Relaxed crystal structures

Sr2NiOsO6 (Fm-3m), relaxed in r2SCAN:
{"group": "Fm-3m", "cell": {"a": 7.847}, "sites": [["Sr", "8c", 0.25, 0.25, 0.25], ["Ni", "4a", 0, 0, 0], ["Os", "4b", 0.5, 0.5, 0.5], ["O", "24e", 0.2561, 0, 0]]}

Sr2CoIrO6 (Fm-3m), relaxed in r2SCAN:
{"group": "Fm-3m", "cell": {"a": 7.841}, "sites": [["Sr", "8c", 0.25, 0.25, 0.25], ["Co", "4a", 0, 0, 0], ["Ir", "4b", 0.5, 0.5, 0.5], ["O", "24e", 0.2525, 0, 0]]}

Sr2IrVO6 (Fm-3m), relaxed in r2SCAN:
{"group": "Fm-3m", "cell": {"a": 7.771}, "sites": [["Sr", "8c", 0.25, 0.25, 0.25], ["V", "4a", 0, 0, 0], ["Ir", "4b", 0.5, 0.5, 0.5], ["O", "24e", 0.242, 0, 0]]}

Sr2MnReO6 (Fm-3m), relaxed in r2SCAN+U:
{"group": "Fm-3m", "cell": {"a": 8.012}, "sites": [["Sr", "8c", 0.25, 0.25, 0.25], ["Mn", "4a", 0, 0, 0], ["Re", "4b", 0.5, 0.5, 0.5], ["O", "24e", 0.2622, 0, 0]]}
